Relaxed crystal structures

BaNpO4 (Pbcm), relaxed in r2SCAN:
{"group": "Pbcm", "cell": {"a": 5.747, "b": 8.113, "c": 8.199}, "sites": [["Ba", "4d", 0.4778, 0.197, 0.25], ["Np", "4a", 0, 0, 0], ["O", "4c", 0.1478, 0.25, 0], ["O", "4d", 0.1194, 0.5259, 0.25], ["O", "8e", 0.2939, 0.5745, 0.5679]]}
